Relaxed surfaces of HgGeTe (P3m1)

Miller indices refer to the conventional cell with roughly a = 4.3 Å, c = 5.7 Å. A slab's termination, or an adsorbate's site, needn't be the most stable one. Unless it was free, the lattice is the bulk crystal's, which may come from another functional.

A (11-20) slab with Ge2Te2 beyond the crystal's formula (Ge12Hg10Te12), relaxed in r2SCAN+rVV10:
34
Lattice="7.1252 0 0 0 11.0611 0 0 0 24.5444" pbc="T T F"
Hg 3.731 5.381 6.899
Te 6.107 7.937 7.093
Te 5.96 2.22 7.17
Ge 0.97 3.848 7.291
Ge 1.101 9.509 7.422
Hg 7.034 5.645 9.008
Hg 7.017 0.132 9.15
Te 2.368 2.371 9.073
Ge 4.838 3.709 9.119
Te 2.398 7.875 9.149
Ge 4.861 9.248 9.127
Ge 1.15 3.754 11.119
Ge 1.156 9.287 11.145
Te 5.928 2.255 11.236
Hg 3.56 5.469 11.238
Te 5.924 7.768 11.154
Hg 3.538 11.013 11.207
Te 2.365 2.255 13.308
Hg 7.122 5.469 13.307
Hg 7.101 11.013 13.337
Ge 4.712 3.754 13.425
Te 2.361 7.768 13.39
Ge 4.719 9.287 13.4
Hg 3.455 0.132 15.395
Ge 1.275 3.709 15.426
Te 5.961 7.875 15.395
Ge 1.298 9.248 15.417
Te 5.931 2.371 15.471
Hg 3.472 5.645 15.536
Ge 4.663 9.509 17.122
Ge 4.533 3.848 17.254
Te 2.398 2.22 17.375
Te 2.544 7.937 17.451
Hg 0.169 5.381 17.645

A (11-20) slab with Ge2Te2 beyond the crystal's formula (Ge8Hg6Te8), relaxed in r2SCAN+rVV10:
22
Lattice="5.5306 0 0 0 7.1252 0 0 0 28.6581" pbc="T T F"
Te 3.192 6.013 7.077
Ge 1.684 1.075 7.273
Hg 5.431 7.036 8.913
Te 3.193 2.391 9.115
Ge 1.816 4.852 9.094
Ge 1.732 1.175 11.094
Te 3.304 5.947 11.122
Hg 0.031 3.549 11.234
Te 3.175 2.343 13.251
Ge 1.795 4.767 13.257
Hg 0.029 0.031 13.365
Hg 0.029 3.593 15.293
Ge 1.795 1.204 15.402
Te 3.175 5.906 15.407
Hg 0.031 7.112 17.425
Te 3.304 2.384 17.536
Ge 1.732 4.738 17.564
Te 3.193 5.953 19.543
Ge 1.816 1.289 19.564
Hg 5.431 3.473 19.746
Ge 1.684 4.637 21.385
Te 3.192 2.451 21.581

A (11-20) slab with Te2 beyond the crystal's formula (Ge6Hg6Te8), relaxed in r2SCAN+rVV10:
20
Lattice="5.5306 0 0 0 7.1252 0 0 0 28.6581" pbc="T T F"
Te 3.395 6.171 7.064
Hg 0.054 5.556 8.402
Te 3.076 2.488 9.055
Ge 2.345 4.963 9.123
Ge 1.577 1.478 11.118
Hg 5.362 3.622 11.146
Te 3.329 6.119 11.278
Ge 1.583 4.876 13.183
Te 2.968 2.474 13.253
Hg 5.434 0.22 13.396
Hg 5.434 3.782 15.262
Te 2.968 6.037 15.405
Ge 1.583 1.314 15.476
Te 3.329 2.556 17.38
Hg 5.362 0.059 17.512
Ge 1.577 5.041 17.54
Ge 2.345 1.4 19.535
Te 3.076 6.051 19.603
Hg 0.054 1.993 20.256
Te 3.395 2.609 21.594

A (11-20) slab with Ge4Te6 beyond the crystal's formula (Ge12Hg8Te14), relaxed in r2SCAN+rVV10:
34
Lattice="7.1252 0 0 0 11.0611 0 0 0 28.6581" pbc="T T F"
Te 6.194 10.207 8.308
Te 2.474 7.833 8.902
Te 2.484 2.198 9.183
Ge 4.636 3.716 9.406
Ge 4.438 9.215 9.9
Ge 0.813 9.486 10.26
Hg 3.496 5.477 11.119
Hg 3.156 0 11.242
Te 5.982 2.122 11.177
Ge 1.225 3.584 11.202
Te 6.105 7.651 11.262
Te 2.501 7.563 13.13
Te 2.394 2.115 13.208
Ge 4.822 3.575 13.168
Hg 0.051 10.754 13.232
Hg 0.034 5.344 13.406
Ge 4.868 8.942 13.457
Ge 1.305 8.942 15.201
Hg 3.597 5.344 15.252
Te 5.957 2.115 15.45
Hg 3.613 10.754 15.426
Ge 1.259 3.575 15.49
Te 6.063 7.563 15.528
Hg 6.719 0 17.416
Te 2.542 7.651 17.396
Te 2.42 2.122 17.481
Ge 4.788 3.584 17.456
Hg 7.059 5.477 17.539
Ge 4.375 9.486 18.398
Ge 0.876 9.215 18.758
Ge 1.074 3.716 19.253
Te 6.046 2.198 19.475
Te 6.037 7.833 19.756
Te 2.631 10.207 20.351
